Relaxed structures: Fm-3m Ir2P(110) on P4mm PbTiO3(100)

3 cells of Ir2P(110) on 4 of PbTiO3(100), with [001] along [011]; the film is strained by +3.9% and −4.5% in the plane and +1.1% along its normal. The learned potential PET-MAD placed the film on the substrate, for up to three pairs of terminations. DFT then relaxed up to 6 Å on each side of the interface, with the rest of the substrate held and the rest of the film rigid, and the same atoms of each slab alone.

The interface (36 Ir, 60 O, 18 P, 20 Pb and 20 Ti atoms), relaxed in r2SCAN+rVV10:
154
Lattice="3.8953 4.1329 0 -7.7907 8.2659 0 0 0 43.2" pbc="T T F"
O -1.95 2.581 6.793
O 1.945 2.581 6.793
Pb 0.01 3.959 6.805
O -5.845 6.714 6.793
O -1.95 6.714 6.793
Pb -3.886 8.092 6.805
Pb 0.01 8.092 6.805
Pb -3.886 12.225 6.805
Ti -1.944 2.214 8.641
Ti 1.951 2.214 8.641
Ti -5.839 6.347 8.641
Ti -1.944 6.347 8.641
O -0.002 2.579 8.673
O -1.954 4.572 8.654
O 1.941 4.572 8.654
O -3.898 6.712 8.673
O -0.002 6.712 8.673
O -5.849 8.704 8.654
O -1.954 8.704 8.654
O -3.898 10.844 8.673
O -1.951 2.558 10.645
O 1.944 2.558 10.645
O -5.847 6.691 10.645
O -1.951 6.691 10.645
Pb 0.008 4.118 10.669
Pb -3.887 8.251 10.669
Pb 0.008 8.251 10.669
Pb -3.887 12.384 10.669
Ti -1.948 2.231 12.579
Ti 1.948 2.231 12.579
O 0 2.542 12.579
O -1.948 4.576 12.579
O 1.948 4.576 12.579
Ti -5.843 6.364 12.579
Ti -1.948 6.364 12.579
O -3.895 6.676 12.579
O 0 6.676 12.579
O -5.843 8.709 12.579
O -1.948 8.709 12.579
O -3.895 10.808 12.579
Pb 0 0.016 14.527
O -1.948 2.542 14.527
O 1.948 2.542 14.527
Pb -3.895 4.149 14.527
Pb 0 4.149 14.527
O -5.843 6.676 14.527
O -1.948 6.676 14.527
Pb -3.895 8.282 14.527
Ti -1.948 2.231 16.474
Ti 1.948 2.231 16.474
O 0 2.542 16.474
O -1.948 4.576 16.474
O 1.948 4.576 16.474
Ti -5.843 6.364 16.474
Ti -1.948 6.364 16.474
O -3.895 6.676 16.474
O 0 6.676 16.474
O -5.843 8.709 16.474
O -1.948 8.709 16.474
O -3.895 10.808 16.474
Pb 0 0.016 18.422
O -1.948 2.542 18.422
O 1.948 2.542 18.422
Pb -3.895 4.149 18.422
Pb 0 4.149 18.422
O -5.843 6.676 18.422
O -1.948 6.676 18.422
Pb -3.895 8.282 18.422
Ti -1.938 2.242 20.339
O -1.982 4.609 20.334
O -0.032 6.715 20.334
O -5.818 8.675 20.326
O -3.87 10.79 20.294
Ti 1.969 2.186 20.367
O -0.002 2.526 20.407
O 1.933 4.601 20.408
Ti -5.872 6.39 20.375
Ti -1.965 6.382 20.364
O -3.889 6.691 20.425
O -1.934 8.731 20.437
O -2.127 2.654 22.24
O 2.132 2.376 22.253
Pb -3.965 4.216 22.255
Pb 0 4.28 22.294
Pb 0.028 0.079 22.398
O -1.9 6.621 22.407
O -5.863 6.655 22.388
Pb -3.905 8.282 22.434
O 1.947 4.561 23.835
O 0.001 2.484 23.857
Ti -1.883 2.22 24.043
Ti 1.914 2.328 24.159
Ti -1.86 6.322 24.335
Ti -5.857 6.373 24.312
O -3.896 6.557 24.316
O -2.035 8.659 24.321
O -1.834 4.49 24.351
O 0.051 6.512 24.401
O -5.856 8.773 24.384
O -3.945 10.885 24.365
Ir -1.313 3.893 26.396
Ir -3.842 6.535 26.421
Ir -1.952 8.503 26.417
Ir -4.618 11.485 26.437
Ir 0.554 5.927 26.456
Ir -6.503 9.418 26.479
P -1.007 1.455 26.643
P -6.184 6.984 26.749
P -3.583 4.201 26.756
P -2.905 7.617 28.433
P -5.544 10.425 28.418
Ir -0.044 2.514 28.478
Ir 1.938 4.549 28.489
P -0.33 4.877 28.494
Ir -2.592 5.264 28.543
Ir -5.166 7.966 28.522
Ir -3.263 9.999 28.482
Ir -0.641 7.303 28.568
P -0.981 1.44 30.516
Ir -1.305 3.831 30.498
Ir 0.628 5.905 30.498
Ir -3.893 6.597 30.513
P -6.177 6.957 30.532
Ir -1.983 8.691 30.498
Ir -6.487 9.37 30.457
Ir -4.557 11.437 30.469
P -3.585 4.191 30.553
Ir -0.03 2.469 32.494
Ir 1.954 4.54 32.495
P -0.336 4.883 32.465
Ir -2.627 5.224 32.494
Ir -0.642 7.296 32.495
P -2.933 7.639 32.465
Ir -5.224 7.98 32.494
Ir -3.239 10.051 32.495
P -5.53 10.394 32.465
P -0.982 1.439 34.532
Ir -1.289 3.846 34.457
P -3.579 4.194 34.532
Ir 0.622 5.914 34.456
Ir -3.885 6.602 34.457
P -6.176 6.95 34.532
Ir -1.975 8.669 34.456
Ir -6.482 9.357 34.457
Ir -4.572 11.425 34.456
Ir -0.026 2.47 36.431
Ir 1.972 4.545 36.432
P -0.328 4.884 36.404
Ir -2.623 5.226 36.431
Ir -0.625 7.3 36.432
P -2.925 7.639 36.404
Ir -5.22 7.981 36.431
Ir -3.222 10.055 36.432
P -5.522 10.394 36.404

The strained slab of Fm-3m Ir2P(110) alone (36 Ir and 18 P atoms), relaxed in r2SCAN+rVV10:
54
Lattice="3.8953 4.1329 0 -7.7907 8.2659 0 0 0 23.04" pbc="T T F"
P -0.991 1.418 6.579
Ir -1.297 3.818 6.589
P -3.587 4.173 6.579
Ir 0.614 5.907 6.589
Ir -3.893 6.573 6.589
P -6.184 6.928 6.579
Ir -1.982 8.662 6.589
Ir -6.49 9.328 6.589
Ir -4.579 11.418 6.589
Ir -0.033 2.446 8.543
Ir 1.944 4.521 8.542
P -0.343 4.862 8.52
Ir -2.63 5.202 8.543
Ir -0.652 7.276 8.542
P -2.939 7.617 8.52
Ir -5.227 7.957 8.543
Ir -3.249 10.032 8.542
P -5.536 10.372 8.52
P -0.993 1.417 10.536
Ir -1.3 3.825 10.521
P -3.589 4.172 10.536
Ir 0.613 5.898 10.521
Ir -3.896 6.58 10.521
P -6.186 6.927 10.536
Ir -1.984 8.653 10.521
Ir -6.493 9.336 10.521
Ir -4.581 11.408 10.521
Ir -0.039 2.448 12.521
Ir 1.946 4.519 12.521
P -0.345 4.862 12.492
Ir -2.636 5.203 12.521
Ir -0.651 7.274 12.521
P -2.942 7.618 12.492
Ir -5.233 7.958 12.521
Ir -3.248 10.03 12.521
P -5.539 10.373 12.492
Ir -1.297 3.825 14.484
Ir 0.614 5.893 14.482
Ir -3.894 6.58 14.484
Ir -1.983 8.648 14.482
Ir -6.491 9.336 14.484
Ir -4.58 11.403 14.482
P -0.99 1.418 14.558
P -3.587 4.173 14.558
P -6.184 6.928 14.558
P -0.337 4.862 16.431
P -2.934 7.618 16.431
P -5.531 10.373 16.431
Ir -0.035 2.449 16.458
Ir 1.963 4.523 16.459
Ir -2.632 5.204 16.458
Ir -0.634 7.279 16.459
Ir -5.229 7.96 16.458
Ir -3.231 10.034 16.459

The interface (36 Ir, 60 O, 18 P, 20 Pb and 20 Ti atoms), relaxed in r2SCAN+rVV10:
154
Lattice="3.8953 4.1329 0 -7.7907 8.2659 0 0 0 43.2" pbc="T T F"
O 0.003 2.51 6.61
O -3.892 6.643 6.61
O 0.003 6.643 6.61
O -3.892 10.776 6.61
O -1.947 4.601 6.721
O 1.948 4.601 6.721
O -5.842 8.734 6.721
O -1.947 8.734 6.721
Ti -1.95 2.236 6.799
Ti 1.946 2.236 6.799
Ti -5.845 6.369 6.799
Ti -1.95 6.369 6.799
Pb 0 0.076 8.464
Pb -3.896 4.209 8.464
Pb 0 4.209 8.464
Pb -3.896 8.342 8.464
O -1.948 2.512 8.609
O 1.948 2.512 8.609
O -5.843 6.645 8.609
O -1.948 6.645 8.609
Ti -1.954 2.227 10.594
Ti 1.941 2.227 10.594
O 0.001 2.549 10.571
O -1.949 4.594 10.574
O 1.946 4.594 10.574
Ti -5.849 6.36 10.594
Ti -1.954 6.36 10.594
O -3.894 6.682 10.571
O 0.001 6.682 10.571
O -5.845 8.727 10.574
O -1.949 8.727 10.574
O -3.894 10.815 10.571
Pb 0 0.016 12.508
O -1.948 2.542 12.508
O 1.948 2.542 12.508
Pb -3.895 4.149 12.508
Pb 0 4.149 12.508
O -5.843 6.676 12.508
O -1.948 6.676 12.508
Pb -3.895 8.282 12.508
Ti -1.948 2.231 14.455
Ti 1.948 2.231 14.455
O 0 2.542 14.455
O -1.948 4.576 14.455
O 1.948 4.576 14.455
Ti -5.843 6.364 14.455
Ti -1.948 6.364 14.455
O -3.895 6.676 14.455
O 0 6.676 14.455
O -5.843 8.709 14.455
O -1.948 8.709 14.455
O -3.895 10.808 14.455
Pb 0 0.016 16.403
O -1.948 2.542 16.403
O 1.948 2.542 16.403
Pb -3.895 4.149 16.403
Pb 0 4.149 16.403
O -5.843 6.676 16.403
O -1.948 6.676 16.403
Pb -3.895 8.282 16.403
Ti -1.948 2.231 18.351
Ti 1.948 2.231 18.351
O 0 2.542 18.351
O -1.948 4.576 18.351
O 1.948 4.576 18.351
Ti -5.843 6.364 18.351
Ti -1.948 6.364 18.351
O -3.895 6.676 18.351
O 0 6.676 18.351
O -5.843 8.709 18.351
O -1.948 8.709 18.351
O -3.895 10.808 18.351
O -5.83 6.677 20.248
Pb -7.778 8.273 20.242
O -1.988 2.564 20.334
O 1.919 2.592 20.253
Pb -0.02 4.151 20.276
O -1.893 6.655 20.328
Pb -3.894 8.241 20.273
Pb -0.004 8.262 20.272
O -3.884 10.771 22.117
Ti 1.97 2.209 22.206
O -0.01 2.552 22.219
O 1.922 4.595 22.237
Ti -5.846 6.305 22.214
O -3.9 6.633 22.16
O -5.842 8.689 22.162
Ti -1.952 2.229 22.315
O -1.916 8.636 22.279
O -1.949 4.629 22.402
Ti -1.952 6.466 22.36
O 0.002 6.694 22.404
O 2.02 2.553 24.045
O -5.833 6.713 24.028
Pb -3.842 12.338 24.027
Pb 0.085 4.018 24.072
Pb -3.715 4.364 24.053
Pb -4.112 8.254 24.15
O -1.829 2.55 24.29
O -2.264 6.682 24.314
Ir -1.687 2.191 26.494
Ir -2.338 6.861 26.515
Ir -4.318 4.861 26.739
Ir -6.909 7.659 26.749
Ir -4.972 9.751 26.673
P 2.51 3.945 26.836
Ir 0.224 4.252 26.788
P -2.678 9.409 26.803
P -0.058 6.63 26.854
P -3.301 5.977 28.601
Ir -3.595 8.332 28.626
Ir -0.403 0.88 28.657
Ir 1.607 2.875 28.717
P -0.692 3.206 28.679
Ir -2.933 3.541 28.685
Ir -1.05 5.672 28.732
Ir -5.58 6.312 28.71
P -5.884 8.738 28.658
Ir -1.679 2.159 30.693
P 2.538 3.907 30.703
Ir 0.234 4.241 30.66
Ir -4.212 4.952 30.652
P -0.058 6.672 30.717
Ir -2.336 7.057 30.685
Ir -6.862 7.724 30.653
P -2.617 9.43 30.699
Ir -4.898 9.752 30.657
P -0.695 3.228 32.644
P -3.291 5.983 32.644
P -5.888 8.738 32.644
Ir -0.389 0.813 32.673
Ir 1.596 2.885 32.673
Ir -2.985 3.569 32.673
Ir -1.001 5.64 32.673
Ir -5.582 6.324 32.673
Ir -3.598 8.395 32.673
Ir -1.647 2.191 34.635
Ir 0.264 4.258 34.634
Ir -4.244 4.946 34.635
Ir -2.333 7.014 34.634
Ir -6.841 7.701 34.635
Ir -4.93 9.769 34.634
P 2.555 3.916 34.71
P -0.042 6.671 34.71
P -2.639 9.427 34.71
Ir -0.385 0.814 36.61
Ir 1.613 2.889 36.611
P -0.687 3.228 36.583
Ir -2.981 3.57 36.61
Ir -0.983 5.644 36.611
P -3.284 5.983 36.583
Ir -5.578 6.325 36.61
Ir -3.58 8.399 36.611
P -5.88 8.738 36.583
